Relaxed structures: Fm-3m LiI(111) on P-62m CaAgAs(10-10)

2 cells of LiI(111) on 1 of CaAgAs(10-10), with [1-10] along [0001]; the film is strained by +1.0% and −1.8% in the plane and +0.3% along its normal. The learned potential PET-MAD placed the film on the substrate, for up to three pairs of terminations. DFT then relaxed up to 6 Å on each side of the interface, with the rest of the substrate held and the rest of the film rigid, and the same atoms of each slab alone.

The interface (12 Ag, 12 As, 12 Ca, 12 I and 12 Li atoms), relaxed in r2SCAN+rVV10:
60
Lattice="4.2642 0 0 0 7.1804 0 0 0 57.6" pbc="T T F"
Ca 4.262 1.94 6.596
As 2.13 0.12 6.985
Ag 2.128 4.766 7.725
As 4.262 3.612 9.014
Ca 4.262 6.623 9.019
Ag 2.131 1.835 9.092
Ag 2.132 4.492 10.634
As 2.131 0.01 11.155
Ca 0 2.104 11.622
Ca 0 5.695 12.694
As 2.132 3.59 13.195
Ag 2.132 0.896 13.716
As 0 0 15.267
Ca 0 2.971 15.267
Ag 2.132 5.388 15.267
Ag 2.132 0.896 16.819
As 2.132 3.59 17.34
Ca 0 5.695 17.841
Ca 0 2.104 18.912
As 2.132 0 19.413
Ag 2.132 4.486 19.934
Ag 2.132 1.798 21.486
As 0 3.59 21.486
Ca 0 6.562 21.486
Ag 2.132 4.486 23.038
As 2.132 0 23.559
Ca 0 2.104 24.059
Ca 0.001 5.693 25.149
As 2.133 3.593 25.618
Ag 2.133 0.87 26.122
Ca 0.003 3.002 27.685
Ag 2.135 5.384 27.749
As 0.002 7.147 27.785
Ag 2.134 1.065 29.052
As 2.136 3.616 29.771
Ca 0.005 5.561 30.393
Li 0.002 2.368 30.883
I 2.142 0.16 32.244
I 0.016 3.862 33.252
Li 2.149 5.268 34.408
Li 0.026 1.768 34.988
I 0.024 6.485 36.33
I 2.155 2.863 36.563
Li 2.156 0.489 38.178
Li 0.024 4.08 38.178
I 0.024 1.686 39.906
I 2.156 5.276 39.906
Li 2.156 2.883 41.635
Li 0.024 6.473 41.635
I 2.156 0.489 43.363
I 0.024 4.08 43.363
Li 0.024 1.686 45.092
Li 2.156 5.276 45.092
I 2.158 2.89 46.754
I 0.028 6.473 46.822
Li 0.02 3.996 48.406
Li 2.156 0.613 48.637
I 0.025 1.796 50.215
I 2.163 5.203 50.273
Li 0.029 6.532 51.031

The strained slab of Fm-3m LiI(111) alone (12 I and 12 Li atoms), relaxed in r2SCAN+rVV10:
24
Lattice="4.2642 0 0 0 7.1804 0 0 0 32" pbc="T T F"
Li 2.17 2.889 6.604
I 2.167 0.444 7.421
I 0.037 4.217 7.364
Li 0.035 1.628 8.998
Li 2.166 5.425 9.229
I 2.168 2.948 10.815
I 0.035 6.531 10.883
Li 2.165 0.554 12.542
Li 0.033 4.144 12.542
I 0.033 1.751 14.271
I 2.165 5.341 14.271
Li 2.165 2.947 15.999
Li 0.033 6.538 15.999
I 2.165 0.554 17.728
I 0.033 4.144 17.728
Li 0.033 1.751 19.456
Li 2.165 5.341 19.456
I 2.167 2.954 21.118
I 0.038 6.537 21.187
Li 0.029 4.061 22.771
Li 2.165 0.678 23.002
I 0.035 1.861 24.58
I 2.172 5.268 24.638
Li 0.039 6.597 25.396

The interface (12 Ag, 12 As, 12 Ca, 12 I and 12 Li atoms), relaxed in r2SCAN+rVV10:
60
Lattice="4.2642 0 0 0 7.1804 0 0 0 57.6" pbc="T T F"
As 0.001 0.005 6.636
Ca 4.263 2.899 6.723
Ag 2.132 5.588 6.892
Ag 2.127 0.902 8.185
As 2.132 3.571 8.637
Ca 4.263 5.732 9.237
Ca 4.263 2.072 10.28
As 2.131 7.178 10.802
Ag 2.132 4.486 11.289
Ag 2.132 1.798 12.841
As 0 3.59 12.841
Ca 0 6.562 12.841
Ag 2.132 4.486 14.393
As 2.132 0 14.914
Ca 0 2.104 15.414
Ca 0 5.695 16.486
As 2.132 3.59 16.986
Ag 2.132 0.896 17.508
As 0 0 19.059
Ca 0 2.971 19.059
Ag 2.132 5.388 19.059
Ag 2.132 0.896 20.611
As 2.132 3.59 21.132
Ca 0 5.695 21.633
Ca 0 2.104 22.704
As 2.132 0 23.205
Ag 2.132 4.486 23.726
As 0 3.603 25.234
Ag 2.133 1.804 25.258
Ca 0.001 6.559 25.284
Ag 2.133 4.469 26.831
As 2.134 7.167 27.358
Ca 0.001 2.172 27.784
Ca 0.002 5.67 28.979
As 2.134 3.654 29.396
Ag 2.136 1.061 29.807
Li 0.003 3.068 31.042
I 0.012 0.155 31.732
I 2.183 3.781 33.134
Li 0.05 5.213 34.329
Li 2.197 1.86 35.008
I 2.194 6.528 36.194
I 0.063 2.925 36.521
Li 0.063 0.534 38.121
Li 2.195 4.124 38.121
I 2.195 1.73 39.85
I 0.063 5.321 39.85
Li 0.063 2.927 41.578
Li 2.195 6.517 41.578
I 0.063 0.534 43.307
I 2.195 4.124 43.307
Li 2.195 1.73 45.035
Li 0.063 5.321 45.035
I 0.065 2.934 46.697
I 2.2 6.517 46.766
Li 2.191 4.041 48.35
Li 0.063 0.657 48.58
I 2.197 1.841 50.158
I 0.07 5.247 50.217
Li 2.201 6.577 50.975

The interface (12 Ag, 12 As, 12 Ca, 12 I and 12 Li atoms), relaxed in r2SCAN+rVV10:
60
Lattice="4.2642 0 0 0 7.1804 0 0 0 57.6" pbc="T T F"
Ag 2.128 1.228 6.576
As 2.134 3.754 6.805
Ca 0.002 5.638 7.172
Ca 4.261 2.271 8.402
As 2.131 7.157 8.847
Ag 2.128 4.495 9.4
Ag 2.133 1.818 10.926
Ca 4.263 6.577 10.905
As 4.264 3.613 10.981
Ag 2.132 4.486 12.455
As 2.132 0 12.976
Ca 0 2.104 13.477
Ca 0 5.695 14.549
As 2.132 3.59 15.049
Ag 2.132 0.896 15.57
As 0 0 17.122
Ca 0 2.971 17.122
Ag 2.132 5.388 17.122
Ag 2.132 0.896 18.674
As 2.132 3.59 19.195
Ca 0 5.695 19.695
Ca 0 2.104 20.767
As 2.132 0 21.268
Ag 2.132 4.486 21.789
Ag 2.132 1.798 23.34
As 0 3.59 23.34
Ca 0 6.562 23.34
Ag 2.132 4.486 24.892
As 2.13 0.004 25.375
Ca 4.262 2.091 25.931
Ca 4.261 5.704 26.942
As 2.128 3.574 27.536
Ag 2.128 0.944 27.962
Ag 2.128 5.585 29.252
As 4.26 0.048 29.479
Ca 4.258 3 29.632
Li 2.122 0.389 31.242
I 2.12 3.165 32.023
I 4.233 6.644 33.224
Li 2.101 5.19 34.418
Li 4.226 1.395 35.093
I 4.229 3.9 36.295
I 2.095 0.321 36.604
Li 2.095 2.711 38.21
Li 4.227 6.301 38.21
I 4.227 1.514 39.938
I 2.095 5.104 39.938
Li 2.095 0.318 41.667
Li 4.227 3.908 41.667
I 2.095 2.711 43.395
I 4.227 6.301 43.395
Li 4.227 1.514 45.124
Li 2.095 5.104 45.124
I 2.097 0.311 46.786
I 4.231 3.908 46.854
Li 4.223 6.385 48.438
Li 2.094 2.587 48.669
I 4.228 1.404 50.247
I 2.102 5.178 50.305
Li 4.232 3.849 51.063
